Relaxed structures from a DFT study of Al on Ge's site at the 90° Shockley partial in Ge (Fd-3m)

They can include metastable forms and reference structures, such as a clean host or a free molecule. Learned potentials proposed many of the starting structures, and made any amorphous part.

The defect in the dipole's cell (AlGe575, charge -1), relaxed in r2SCAN:
576
Lattice="19.6782 -19.7375 0.0104 21.9969 19.7375 -0.0297 0 0 16.0607" pbc="T T T"
Ge 20.503 -16.854 0.015
Ge 22.784 -16.017 0.013
Ge 15.734 -13.566 0.007
Ge 22.694 -13.559 0.009
Ge 18.051 -12.736 0.013
Ge 24.972 -12.692 0.007
Ge 11.006 -10.311 0.013
Ge 18.022 -10.269 0.008
Ge 24.947 -10.25 0.004
Ge 20.344 -9.448 0.008
Ge 20.377 -6.985 0.008
Ge 27.27 -6.992 -0.004
Ge 15.731 -6.16 0.001
Ge 22.702 -6.16 0.004
Ge 29.576 -6.191 0.018
Ge 8.611 -6.146 0.008
Ge 15.835 -3.69 0.003
Ge 22.81 -3.698 0.005
Ge 29.613 -3.747 0.027
Ge 3.827 -2.876 0.02
Ge 18.208 -2.879 0.002
Ge 25.141 -2.871 -0.004
Ge 18.524 -0.426 0.01
Ge 1.126 0.416 0.031
Ge 20.858 0.418 -0.011
Ge 7.671 2.918 -0.005
Ge 21.152 2.87 0.001
Ge 14.356 3.018 0.017
Ge 30.602 3.573 0.019
Ge 23.498 3.701 -0.001
Ge 37.827 3.703 -0.001
Ge 16.659 3.763 0.003
Ge 30.636 6.069 0.021
Ge 16.72 6.199 0.007
Ge 23.61 6.163 -0.001
Ge 19.026 7.004 -0.001
Ge 25.953 6.972 -0.002
Ge 25.982 9.442 -0.003
Ge 12.158 9.457 -0.013
Ge 19.047 9.452 0.002
Ge 14.458 10.253 0.024
Ge 21.351 10.281 -0.007
Ge 28.316 10.258 0.007
Ge 21.314 12.738 -0.009
Ge 28.288 12.737 -0.006
Ge 16.722 13.499 -0.012
Ge 23.618 13.565 -0.012
Ge 23.521 16.025 -0.013
Ge 18.894 16.834 -0.014
Ge 3.492 -0.412 0.082
Ge 7.949 0.449 0.071
Ge 14.433 12.684 0.058
Ge 31.924 -2.999 0.166
Ge 13.924 0.64 0.275
Ge 32.489 -0.662 0.667
Ge 11.604 0.648 1.304
Ge 34.793 -0.639 1.721
Ge 11.041 3.001 1.841
Ge 12.197 -6.085 1.942
Ge 12.233 -3.579 1.874
Ge 24.342 0.408 1.938
Ge 8.715 7.069 1.938
Ge 17.05 -16.853 2.021
Ge 19.342 -16.014 2.026
Ge 19.234 -13.556 2.017
Ge 26.124 -13.525 1.999
Ge 14.499 -12.8 2.013
Ge 21.536 -12.73 2.015
Ge 14.5 -10.303 2.007
Ge 21.504 -10.273 2.011
Ge 28.377 -10.247 1.983
Ge 16.838 -9.465 2.018
Ge 30.69 -9.494 2.003
Ge 9.838 -9.442 2.021
Ge 23.807 -9.437 2.013
Ge 30.685 -7.075 2.01
Ge 16.875 -6.985 2.021
Ge 23.837 -6.985 2.011
Ge 9.843 -6.931 2.011
Ge 19.221 -6.17 2.017
Ge 26.146 -6.165 2.004
Ge 5.031 -3.688 2.033
Ge 19.329 -3.702 2.021
Ge 26.24 -3.711 2.006
Ge 35.225 -3.026 2.011
Ge 21.679 -2.874 2.01
Ge 28.552 -2.907 2.042
Ge 7.354 -2.827 2.042
Ge 14.678 -2.817 1.987
Ge 21.97 -0.419 1.991
Ge 28.817 -0.445 1.957
Ge 17.492 0.422 2.039
Ge 39.367 0.419 1.986
Ge 4.263 2.888 2.014
Ge 17.717 2.88 2.016
Ge 24.647 2.863 2.001
Ge 34.161 3.52 1.98
Ge 27.034 3.645 1.993
Ge 20.038 3.704 2.011
Ge 6.508 3.77 1.98
Ge 13.27 3.897 1.997
Ge 34.154 6.043 1.982
Ge 27.127 6.128 1.997
Ge 20.145 6.161 2.007
Ge 13.297 6.303 2.011
Ge 29.49 6.927 2.034
Ge 15.608 7.033 2.015
Ge 22.465 6.993 2.004
Ge 29.504 9.428 2.017
Ge 15.611 9.46 2.027
Ge 22.499 9.456 2.004
Ge 17.904 10.277 2.01
Ge 24.821 10.28 2.001
Ge 17.866 12.72 2.01
Ge 24.794 12.747 2
Ge 20.152 13.555 2.001
Ge 27.114 13.581 2.002
Ge 20.05 16.006 1.992
Ge 22.329 16.848 1.993
Ge 22.015 19.31 2.003
Ge 32.975 -6.29 2.108
Ge 15.178 -0.386 2.085
Ge 4.668 0.436 2.088
Ge 31.683 2.776 2.1
Ge 32.961 -3.87 2.168
Ge 7.082 -0.355 2.196
Ge 31.115 0.356 2.401
Ge 11.74 -0.358 3.608
Ge 35.755 0.349 3.824
Ge 11.129 -2.766 3.909
Ge 38.171 -0.437 3.935
Ge 27.671 0.383 3.936
Ge 9.886 3.855 3.862
Ge 9.872 6.278 3.921
Ge 20.515 -16.849 4.031
Ge 22.792 -16.008 4.032
Ge 15.723 -13.587 4.016
Ge 22.691 -13.558 4.023
Ge 18.044 -12.753 4.022
Ge 24.978 -12.726 4.017
Ge 11.004 -10.31 4.024
Ge 18.02 -10.285 4.02
Ge 24.94 -10.282 4.015
Ge 20.342 -9.46 4.019
Ge 27.232 -9.463 3.999
Ge 13.333 -9.433 4.006
Ge 20.378 -6.998 4.019
Ge 27.236 -7.035 4.01
Ge 13.35 -6.927 3.984
Ge 29.546 -6.304 4.014
Ge 22.698 -6.165 4.017
Ge 8.682 -6.057 4.029
Ge 15.713 -6.133 4.026
Ge 29.574 -3.898 4.027
Ge 36.335 -3.775 4.046
Ge 15.789 -3.65 4.034
Ge 22.805 -3.707 4.014
Ge 8.669 -3.535 4.023
Ge 3.798 -2.885 4.03
Ge 18.184 -2.865 4.03
Ge 25.127 -2.882 4.009
Ge 3.474 -0.421 4.037
Ge 25.355 -0.424 3.985
Ge 1.148 0.425 4.011
Ge 20.874 0.415 4.035
Ge 28.162 2.816 4.034
Ge 35.478 2.823 3.966
Ge 14.291 2.907 3.982
Ge 21.158 2.871 4.017
Ge 7.621 3.017 4.014
Ge 16.603 3.709 4.018
Ge 23.504 3.699 4.006
Ge 37.804 3.68 3.985
Ge 16.697 6.163 4.021
Ge 23.619 6.167 4.007
Ge 32.997 6.917 4.004
Ge 19.007 6.981 4.013
Ge 25.965 6.981 4
Ge 12.159 7.072 4.016
Ge 19.036 9.433 4.013
Ge 12.153 9.491 4.023
Ge 26 9.461 4.004
Ge 14.468 10.24 4.045
Ge 21.338 10.27 4.012
Ge 28.338 10.299 4.013
Ge 21.304 12.728 4.009
Ge 28.335 12.794 4.005
Ge 16.72 13.52 4.028
Ge 23.607 13.554 4.005
Ge 23.501 16.012 3.999
Ge 18.9 16.848 3.999
Ge 18.501 -0.411 4.087
Ge 14.034 0.445 4.064
Ge 30.613 3.568 4.149
Ge 30.641 6.076 4.075
Ge 14.451 12.66 4.081
Ge 31.804 -3.003 4.183
Ge 8.049 0.628 4.3
Ge 31.243 -0.647 4.71
Ge 10.359 0.64 5.342
Ge 28.923 -0.64 5.749
Ge 39.347 0.41 5.942
Ge 10.92 2.982 5.87
Ge 17.013 -16.864 6.03
Ge 19.317 -16.029 6.035
Ge 19.222 -13.568 6.033
Ge 26.123 -13.509 6.039
Ge 14.549 -12.747 6.026
Ge 21.526 -12.742 6.032
Ge 14.524 -10.267 6.012
Ge 21.492 -10.285 6.03
Ge 28.385 -10.256 6.001
Ge 23.796 -9.456 6.023
Ge 30.685 -9.459 6.039
Ge 9.837 -9.448 6.035
Ge 16.858 -9.449 6.025
Ge 16.891 -6.979 6.022
Ge 23.818 -7.008 6.025
Ge 30.68 -7.038 6.047
Ge 9.842 -6.941 6.033
Ge 19.233 -6.168 6.025
Ge 26.124 -6.201 6.018
Ge 12.191 -6.093 6.009
Ge 26.186 -3.765 6.021
Ge 5.013 -3.707 6.027
Ge 19.344 -3.706 6.024
Ge 12.22 -3.59 5.984
Ge 28.49 -3.019 6.009
Ge 21.691 -2.873 6.023
Ge 35.171 -2.92 6.03
Ge 7.316 -2.822 6.019
Ge 34.894 -0.451 5.954
Ge 21.989 -0.421 6.035
Ge 24.324 0.423 6.015
Ge 4.273 2.901 6.027
Ge 17.699 2.872 6.029
Ge 24.632 2.877 6.022
Ge 13.23 3.742 5.999
Ge 20.029 3.696 6.02
Ge 27.006 3.684 6.019
Ge 34.314 3.659 6.021
Ge 6.522 3.794 6.043
Ge 34.226 6.136 6.011
Ge 13.266 6.188 6.007
Ge 20.14 6.158 6.02
Ge 27.109 6.155 6.02
Ge 8.732 7.049 5.957
Ge 15.574 6.986 6.03
Ge 22.464 6.984 6.015
Ge 29.466 6.961 6.049
Ge 15.595 9.425 6.048
Ge 22.497 9.447 6.016
Ge 29.495 9.451 6.027
Ge 17.896 10.245 6.022
Ge 24.819 10.268 6.013
Ge 17.869 12.688 6.019
Ge 24.787 12.735 6.009
Ge 20.148 13.556 6.015
Ge 27.105 13.565 6.01
Ge 20.056 16.015 6.011
Ge 22.337 16.853 6.009
Ge 22.035 19.32 5.982
Ge 32.98 -6.266 6.091
Ge 32.953 -3.843 6.146
Ge 14.633 -2.816 6.068
Ge 6.803 -0.384 6.129
Ge 4.5 0.433 6.068
Ge 17.32 0.427 6.096
Ge 31.987 2.799 6.135
Ge 14.894 -0.348 6.203
Ge 32.613 0.386 6.435
Ge 10.228 -0.39 7.62
Ge 10.851 -2.803 7.916
Ge 27.955 0.345 7.856
Ge 36.037 0.383 7.929
Ge 9.889 3.843 7.912
Ge 20.507 -16.854 8.042
Ge 22.787 -16.016 8.042
Ge 15.732 -13.567 8.042
Ge 22.695 -13.558 8.039
Ge 18.051 -12.738 8.043
Ge 24.974 -12.691 8.037
Ge 11.006 -10.302 8.045
Ge 18.021 -10.27 8.039
Ge 24.949 -10.248 8.034
Ge 13.343 -9.458 8.024
Ge 20.343 -9.449 8.037
Ge 27.25 -9.43 8.009
Ge 13.377 -6.969 8
Ge 20.376 -6.987 8.038
Ge 27.271 -6.99 8.026
Ge 15.731 -6.161 8.032
Ge 22.701 -6.161 8.034
Ge 29.578 -6.187 8.049
Ge 8.611 -6.145 8.038
Ge 36.322 -3.795 8.014
Ge 8.527 -3.668 8.027
Ge 15.834 -3.691 8.033
Ge 22.808 -3.699 8.035
Ge 18.208 -2.88 8.032
Ge 25.14 -2.874 8.027
Ge 18.523 -0.427 8.04
Ge 25.527 -0.429 7.96
Ge 38.341 -0.434 7.987
Ge 20.858 0.417 8.02
Ge 28.207 2.815 7.986
Ge 35.518 2.822 8.039
Ge 7.673 2.919 8.026
Ge 21.146 2.87 8.029
Ge 14.355 3.018 8.048
Ge 23.49 3.702 8.027
Ge 37.824 3.704 8.025
Ge 16.657 3.763 8.035
Ge 30.646 6.087 8.042
Ge 16.72 6.199 8.038
Ge 23.607 6.164 8.027
Ge 9.864 6.264 7.966
Ge 32.998 6.929 8.02
Ge 12.163 7.038 8.01
Ge 19.025 7.004 8.03
Ge 25.949 6.976 8.029
Ge 25.98 9.445 8.025
Ge 12.159 9.459 8.018
Ge 19.047 9.452 8.032
Ge 21.35 10.282 8.024
Ge 28.313 10.265 8.036
Ge 21.314 12.739 8.022
Ge 28.287 12.742 8.023
Ge 16.72 13.507 8.017
Ge 23.618 13.566 8.019
Ge 23.521 16.026 8.018
Ge 18.893 16.836 8.016
Ge 29.614 -3.742 8.059
Ge 3.827 -2.875 8.051
Ge 3.493 -0.412 8.112
Ge 1.127 0.416 8.062
Ge 7.949 0.45 8.102
Ge 30.624 3.581 8.063
Ge 14.459 10.254 8.054
Ge 14.434 12.686 8.089
Ge 31.925 -2.98 8.188
Ge 13.924 0.64 8.305
Ge 32.484 -0.636 8.72
Ge 11.603 0.648 9.335
Ge 34.796 -0.628 9.763
Ge 12.233 -3.579 9.904
Ge 11.041 3.001 9.872
Ge 17.054 -16.852 10.048
Ge 19.345 -16.014 10.05
Ge 19.235 -13.556 10.047
Ge 26.124 -13.525 10.029
Ge 14.501 -12.799 10.049
Ge 21.537 -12.73 10.044
Ge 14.501 -10.301 10.041
Ge 21.504 -10.272 10.041
Ge 28.377 -10.246 10.014
Ge 16.839 -9.464 10.049
Ge 30.69 -9.491 10.034
Ge 23.807 -9.436 10.043
Ge 30.684 -7.073 10.042
Ge 23.837 -6.984 10.042
Ge 9.843 -6.93 10.041
Ge 19.221 -6.169 10.048
Ge 26.146 -6.165 10.035
Ge 12.197 -6.084 9.972
Ge 26.241 -3.711 10.037
Ge 35.222 -3.019 10.044
Ge 21.679 -2.873 10.04
Ge 14.678 -2.817 10.018
Ge 21.972 -0.419 10.021
Ge 28.819 -0.445 9.997
Ge 24.345 0.408 9.97
Ge 39.367 0.42 10.019
Ge 4.264 2.888 10.044
Ge 17.717 2.879 10.046
Ge 24.649 2.863 10.018
Ge 34.164 3.523 10.041
Ge 27.036 3.647 10.014
Ge 20.038 3.704 10.041
Ge 6.508 3.77 10.01
Ge 13.27 3.898 10.029
Ge 34.156 6.046 10.027
Ge 27.127 6.129 10.022
Ge 20.145 6.161 10.037
Ge 13.297 6.303 10.042
Ge 15.608 7.033 10.046
Ge 22.465 6.994 10.035
Ge 8.715 7.07 9.968
Ge 29.504 9.43 10.038
Ge 22.499 9.456 10.034
Ge 17.904 10.278 10.039
Ge 24.821 10.28 10.032
Ge 17.866 12.72 10.037
Ge 24.794 12.747 10.03
Ge 20.152 13.556 10.031
Ge 27.115 13.581 10.033
Ge 20.05 16.006 10.023
Ge 22.329 16.848 10.023
Ge 22.015 19.31 10.032
Ge 9.838 -9.44 10.055
Ge 16.876 -6.984 10.052
Ge 32.973 -6.282 10.134
Ge 5.032 -3.688 10.064
Ge 19.33 -3.702 10.051
Ge 28.553 -2.906 10.075
Ge 7.354 -2.827 10.073
Ge 15.178 -0.386 10.115
Ge 4.668 0.436 10.118
Ge 17.492 0.422 10.069
Ge 31.685 2.782 10.149
Ge 29.489 6.931 10.064
Ge 15.611 9.46 10.058
Ge 32.957 -3.86 10.195
Ge 7.083 -0.355 10.227
Ge 31.11 0.361 10.462
Ge 11.74 -0.358 11.639
Ge 11.13 -2.766 11.94
Ge 35.757 0.356 11.872
Ge 9.885 3.855 11.893
Ge 24.977 -12.726 12.047
Ge 24.939 -10.282 12.046
Ge 20.344 -9.458 12.049
Ge 27.231 -9.463 12.029
Ge 13.332 -9.432 12.039
Ge 20.38 -6.996 12.049
Ge 27.235 -7.036 12.041
Ge 13.35 -6.926 12.015
Ge 29.544 -6.303 12.047
Ge 22.699 -6.163 12.048
Ge 22.807 -3.705 12.044
Ge 25.129 -2.878 12.04
Ge 25.364 -0.42 12.017
Ge 38.169 -0.437 11.967
Ge 1.147 0.425 12.041
Ge 27.676 0.397 11.971
Ge 28.163 2.834 12.045
Ge 35.498 2.834 12.023
Ge 14.292 2.907 12.012
Ge 21.165 2.871 12.045
Ge 7.62 3.017 12.045
Ge 16.604 3.71 12.049
Ge 23.513 3.698 12.033
Ge 37.816 3.682 12.01
Ge 23.622 6.166 12.035
Ge 9.871 6.278 11.952
Ge 32.992 6.912 12.048
Ge 19.008 6.981 12.043
Ge 25.968 6.978 12.031
Ge 12.159 7.072 12.046
Ge 19.037 9.433 12.042
Ge 26.002 9.458 12.033
Ge 21.34 10.269 12.042
Ge 28.342 10.293 12.042
Ge 21.305 12.727 12.039
Ge 28.336 12.79 12.035
Ge 23.607 13.554 12.036
Ge 23.501 16.011 12.03
Ge 18.9 16.848 12.03
Ge 20.513 -16.849 12.06
Ge 22.791 -16.009 12.062
Ge 15.727 -13.584 12.051
Ge 22.69 -13.558 12.053
Ge 18.047 -12.75 12.052
Ge 11.005 -10.314 12.057
Ge 18.023 -10.282 12.051
Ge 8.682 -6.058 12.06
Ge 15.713 -6.131 12.057
Ge 29.573 -3.898 12.06
Ge 36.336 -3.78 12.074
Ge 15.79 -3.649 12.064
Ge 8.669 -3.536 12.053
Ge 3.798 -2.886 12.061
Ge 18.185 -2.863 12.06
Ge 3.473 -0.422 12.067
Ge 18.503 -0.41 12.117
Ge 14.034 0.445 12.094
Ge 20.876 0.416 12.064
Ge 30.63 6.066 12.092
Ge 16.698 6.163 12.051
Ge 12.152 9.491 12.053
Ge 14.466 10.244 12.073
Ge 14.449 12.665 12.109
Ge 16.72 13.518 12.054
Ge 31.801 -3.003 12.21
Ge 30.59 3.573 12.19
Ge 8.049 0.628 12.33
Ge 31.276 -0.649 12.771
Ge 10.358 0.64 13.372
Ge 28.938 -0.628 13.782
Ge 10.92 2.982 13.901
Ge 14.533 -10.257 14.043
Ge 28.384 -10.257 14.032
Ge 26.125 -6.198 14.049
Ge 12.191 -6.093 14.039
Ge 12.22 -3.59 14.015
Ge 28.492 -3.007 14.04
Ge 7.316 -2.823 14.049
Ge 34.894 -0.481 13.99
Ge 24.326 0.426 14.045
Ge 39.347 0.41 13.974
Ge 13.23 3.742 14.029
Ge 20.036 3.696 14.05
Ge 27.011 3.683 14.048
Ge 34.292 3.651 14.04
Ge 34.249 6.123 14.039
Ge 13.266 6.188 14.037
Ge 27.113 6.153 14.05
Ge 8.731 7.048 13.987
Ge 22.468 6.982 14.045
Ge 22.499 9.445 14.046
Ge 24.822 10.264 14.043
Ge 17.869 12.686 14.048
Ge 24.788 12.732 14.04
Ge 20.147 13.556 14.045
Ge 27.107 13.561 14.041
Ge 20.056 16.014 14.041
Ge 22.337 16.852 14.039
Ge 22.034 19.32 14.012
Ge 17.015 -16.862 14.062
Ge 19.318 -16.029 14.066
Ge 19.222 -13.568 14.064
Ge 26.122 -13.509 14.069
Ge 14.553 -12.731 14.056
Ge 21.527 -12.741 14.062
Ge 21.493 -10.284 14.061
Ge 23.796 -9.455 14.053
Ge 30.684 -9.46 14.069
Ge 9.836 -9.45 14.066
Ge 16.863 -9.441 14.055
Ge 16.895 -6.974 14.052
Ge 23.819 -7.006 14.056
Ge 30.68 -7.04 14.077
Ge 9.843 -6.943 14.063
Ge 32.979 -6.265 14.121
Ge 19.236 -6.163 14.055
Ge 26.19 -3.761 14.052
Ge 5.013 -3.71 14.058
Ge 19.347 -3.702 14.054
Ge 21.694 -2.871 14.053
Ge 35.179 -2.936 14.062
Ge 14.633 -2.816 14.098
Ge 21.991 -0.419 14.065
Ge 4.499 0.433 14.098
Ge 17.322 0.428 14.126
Ge 4.269 2.9 14.058
Ge 17.704 2.872 14.059
Ge 24.639 2.879 14.051
Ge 6.519 3.793 14.073
Ge 20.143 6.158 14.05
Ge 15.573 6.988 14.06
Ge 29.471 6.954 14.079
Ge 15.594 9.427 14.076
Ge 29.497 9.443 14.058
Ge 17.896 10.244 14.051
Ge 32.953 -3.845 14.175
Ge 6.802 -0.385 14.159
Ge 14.895 -0.348 14.233
Al 31.97 2.79 14.157
Ge 32.658 0.405 14.48
Ge 10.227 -0.391 15.651
Ge 10.85 -2.804 15.946
Ge 27.952 0.359 15.884
Ge 9.888 3.842 15.942
Ge 27.248 -9.432 16.04
Ge 13.376 -6.97 16.03
Ge 36.326 -3.807 16.045
Ge 25.529 -0.426 15.99
Ge 38.339 -0.435 16.018
Ge 36.038 0.383 15.953
Ge 28.201 2.83 16.034
Ge 35.527 2.829 16.036
Ge 9.864 6.264 15.996
Ge 32.992 6.919 16.035
Ge 12.163 7.037 16.04
Ge 13.341 -9.458 16.052
Ge 8.527 -3.669 16.058
